Relaxed structures: Cu2Ga4S6IBr

Hydrostatic pressure was applied to Cu2Ga4S6IBr. The atoms and the lattice relaxed at each pressure.

Cu2Ga4S6IBr (P1), relaxed in HSE06 (VASP):
14
Lattice="-6.3318 1.8592 -0.0082 -0.0008 7.4342 -0.001 1.0611 -3.7163 -6.6733" pbc="T T T"
Cu -5.273 1.865 -6.662
S -4.834 -0.006 -5.36
S -4.859 3.726 -5.342
Ga -2.603 0.002 -4.909
Ga -2.625 3.717 -4.897
S -1.997 1.857 -3.666
S -1.98 5.579 -3.675
Ga 0.33 1.861 -3.328
Ga 0.353 5.575 -3.336
S -5.447 1.863 -2.153
S -5.507 5.575 -2.125
I -2.599 7.432 -0.499
Br -2.574 3.717 -0.304
Cu -6.326 1.853 -0.025

Cu2Ga4S6IBr (P1), relaxed in PBEsol (GPAW):
14
Lattice="-6.2854 1.8589 0.0099 -0.001 7.4324 -0.0012 1.0724 -3.7153 -6.5443" pbc="T T T"
Cu 1.044 0.006 -6.524
S -4.822 -0.006 -5.311
S -4.852 3.727 -5.291
Ga -2.58 0.002 -4.813
Ga -2.606 3.715 -4.798
S -2.011 1.856 -3.518
S -1.988 5.579 -3.53
Ga 0.362 5.573 -3.259
Ga 0.333 1.862 -3.25
S -5.319 1.864 -2.047
S -5.381 5.573 -2.014
I -2.563 7.428 -0.531
Br -2.524 3.715 -0.349
Cu 0.004 -0.005 -0.021

Cu2Ga4S6IBr (P1), at 1.5 GPa, relaxed in HSE06 (VASP):
14
Lattice="-6.2522 1.8458 0.0053 -0.0017 7.3776 -0.0003 1.0619 -3.6887 -6.5922" pbc="T T T"
Cu 1.029 0.004 -6.585
S -4.779 -0.004 -5.293
S -4.803 3.696 -5.276
Ga -2.561 0.002 -4.844
Ga -2.583 3.688 -4.829
S -1.973 1.842 -3.589
S -1.957 5.537 -3.598
Ga 0.341 1.847 -3.276
Ga 0.364 5.532 -3.282
S -5.324 1.851 -2.102
S -5.384 5.532 -2.072
I -2.577 7.375 -0.511
Br -2.561 3.689 -0.33
Cu 0 -0.006 -0.026

Cu2Ga4S6IBr (P1), at 1.5 GPa, relaxed in PBEsol (GPAW):
14
Lattice="-6.2092 1.8461 0.0192 -0.001 7.381 -0.0012 1.0693 -3.6895 -6.4779" pbc="T T T"
Cu 1.022 0.006 -6.475
S -4.772 -0.003 -5.257
S -4.8 3.699 -5.237
Ga -2.542 0.003 -4.76
Ga -2.568 3.689 -4.738
S -1.992 1.842 -3.45
S -1.969 5.542 -3.463
Ga 0.34 1.849 -3.207
Ga 0.371 5.535 -3.214
S -5.203 1.853 -2.011
S -5.265 5.533 -1.977
I -2.543 7.375 -0.539
Br -2.516 3.689 -0.376
Cu 0.002 -0.005 -0.032

Cu2Ga4S6IBr (P1), at 1.5 GPa, relaxed in r2SCAN (VASP):
14
Lattice="-6.2409 1.8463 0.0113 -0.0024 7.3775 -0.0015 1.0669 -3.6878 -6.5278" pbc="T T T"
Cu 1.043 0.006 -6.509
S -4.774 -0.003 -5.264
S -4.806 3.698 -5.243
Ga -2.555 0.001 -4.803
Ga -2.585 3.687 -4.783
S -1.956 5.537 -3.552
S -1.979 1.841 -3.54
Ga 0.335 1.85 -3.235
Ga 0.368 5.535 -3.245
S -5.301 1.856 -2.054
S -5.362 5.534 -2.025
I -2.558 7.372 -0.517
Br -2.536 3.687 -0.349
Cu 0.001 -0.006 -0.017

Cu2Ga4S6IBr (P1), at 3 GPa, relaxed in HSE06 (VASP):
14
Lattice="-6.1973 1.8357 0.0125 -0.0016 7.3373 -0.0006 1.0601 -3.6683 -6.5337" pbc="T T T"
S -4.741 -0.003 -5.247
S -4.765 3.675 -5.23
Ga -2.534 0.003 -4.799
Ga -2.556 3.667 -4.778
S -1.959 1.831 -3.533
S -1.943 5.508 -3.543
Ga 0.346 1.837 -3.24
Ga 0.37 5.502 -3.245
S -5.241 1.841 -2.07
S -5.301 5.501 -2.04
I -2.56 7.334 -0.517
Br -2.551 3.669 -0.349
Cu -0.003 -0.006 -0.033
Cu -0.049 3.673 -0.003

Cu2Ga4S6IBr (P1), at 3 GPa, relaxed in PBEsol (GPAW):
14
Lattice="-6.1444 1.8349 0.0254 -0.0015 7.3343 -0.0009 1.0649 -3.6666 -6.4207" pbc="T T T"
S -4.729 -0.001 -5.211
S -4.756 3.673 -5.192
Ga -2.51 0.004 -4.715
Ga -2.537 3.665 -4.686
S -1.978 1.828 -3.392
S -1.955 5.508 -3.406
Ga 0.343 1.838 -3.171
Ga 0.375 5.5 -3.177
S -5.108 1.843 -1.984
S -5.169 5.498 -1.949
I -2.525 7.328 -0.543
Br -2.508 3.666 -0.398
Cu 0.003 -0.004 -0.042
Cu -0.064 3.673 -0.012

Cu2Ga4S6IBr (P1), at 3 GPa, relaxed in r2SCAN (VASP):
14
Lattice="-6.1795 1.8354 0.0179 -0.003 7.3315 -0.0012 1.0637 -3.6651 -6.4696" pbc="T T T"
Cu 1.015 0.005 -6.465
S -4.734 0.001 -5.215
S -4.763 3.673 -5.199
Ga -2.526 0.002 -4.756
Ga -2.555 3.66 -4.734
S -1.959 1.828 -3.485
S -1.944 5.502 -3.498
Ga 0.345 1.839 -3.2
Ga 0.369 5.502 -3.207
S -5.211 1.846 -2.024
S -5.273 5.501 -1.994
I -2.537 7.325 -0.522
Br -2.528 3.664 -0.368
Cu 0.003 -0.003 -0.022

Cu2Ga4S6IBr (P1), at 4.5 GPa, relaxed in HSE06 (VASP):
14
Lattice="-6.1388 1.8244 0.0182 -0.0015 7.2924 -0.001 1.0562 -3.6456 -6.4715" pbc="T T T"
S -4.702 -0.001 -5.2
S -4.726 3.651 -5.184
Ga -2.505 0.004 -4.751
Ga -2.529 3.645 -4.726
S -1.945 1.819 -3.475
S -1.929 5.476 -3.486
Ga 0.348 1.826 -3.202
Ga 0.373 5.468 -3.207
S -5.154 1.831 -2.04
S -5.213 5.467 -2.008
I -2.54 7.289 -0.523
Br -2.539 3.647 -0.37
Cu -0.004 -0.006 -0.04
Cu -0.067 3.65 -0.014

Cu2Ga4S6IBr (P1), at 4.5 GPa, relaxed in PBEsol (GPAW):
14
Lattice="-6.0886 1.8236 0.0299 -0.001 7.291 -0.0008 1.0599 -3.6449 -6.3706" pbc="T T T"
S -4.693 0.002 -5.172
S -4.719 3.649 -5.154
Ga -2.484 0.004 -4.674
Ga -2.51 3.643 -4.641
S -1.943 5.476 -3.355
S -1.966 1.817 -3.341
Ga 0.344 1.827 -3.141
Ga 0.377 5.467 -3.145
S -5.028 1.833 -1.963
S -5.086 5.463 -1.927
I -2.506 7.284 -0.545
Br -2.5 3.644 -0.415
Cu 0.006 -0.004 -0.05
Cu -0.077 3.651 -0.028

Cu2Ga4S6IBr (P1), at 4.5 GPa, relaxed in r2SCAN (VASP):
14
Lattice="-6.1255 1.8251 0.0213 -0.0032 7.2896 -0.001 1.0582 -3.6444 -6.4182" pbc="T T T"
S -4.701 0.002 -5.178
S -4.726 3.65 -5.161
Ga -2.503 0.002 -4.717
Ga -2.53 3.64 -4.685
S -1.947 1.816 -3.435
S -1.934 5.473 -3.447
Ga 0.346 1.828 -3.172
Ga 0.369 5.47 -3.177
S -5.135 1.835 -2.004
S -5.197 5.468 -1.973
I -2.52 7.285 -0.523
Br -2.517 3.645 -0.384
Cu 0.004 -0.005 -0.031
Cu -0.059 3.649 -0.006

Cu2Ga4S6IBr (P1), at 6 GPa, relaxed in HSE06 (VASP):
14
Lattice="-6.0846 1.8134 0.0223 -0.0015 7.2487 -0.0009 1.0514 -3.6238 -6.4158" pbc="T T T"
S -4.668 0.001 -5.16
S -4.691 3.627 -5.143
Ga -2.48 0.004 -4.709
Ga -2.504 3.622 -4.678
S -1.934 1.807 -3.422
S -1.917 5.444 -3.434
Ga 0.349 1.815 -3.169
Ga 0.375 5.435 -3.173
S -5.077 1.821 -2.014
S -5.135 5.433 -1.982
I -2.521 7.245 -0.526
Br -2.527 3.626 -0.387
Cu -0.003 -0.006 -0.047
Cu -0.081 3.629 -0.026

Cu2Ga4S6IBr (P1), at 6 GPa, relaxed in PBEsol (GPAW):
14
Lattice="-6.0405 1.8138 0.034 -0.0012 7.251 -0.0004 1.0561 -3.6253 -6.3252" pbc="T T T"
S -4.66 0.004 -5.138
S -4.686 3.626 -5.12
Ga -2.46 0.004 -4.638
Ga -2.489 3.622 -4.596
S -1.957 1.804 -3.293
S -1.933 5.447 -3.308
Ga 0.343 1.817 -3.116
Ga 0.379 5.437 -3.118
S -4.96 1.824 -1.945
S -5.015 5.432 -1.909
I -2.492 7.244 -0.543
Br -2.492 3.624 -0.429
Cu 0.008 -0.003 -0.059
Cu -0.087 3.631 -0.044

Cu2Ga4S6IBr (P1), at 6 GPa, relaxed in r2SCAN (VASP):
14
Lattice="-6.0786 1.8135 0.0242 -0.0011 7.25 0.0003 1.052 -3.6254 -6.3717" pbc="T T T"
S -4.665 0.003 -5.145
S -4.698 3.63 -5.126
Ga -2.476 0.002 -4.681
Ga -2.513 3.62 -4.642
S -1.941 1.804 -3.389
S -1.918 5.442 -3.403
Ga 0.342 1.815 -3.144
Ga 0.376 5.436 -3.15
S -5.072 1.822 -1.984
S -5.129 5.432 -1.952
I -2.505 7.24 -0.522
Br -2.503 3.621 -0.399
Cu 0 0.001 -0.038
Cu -0.069 3.634 -0.015
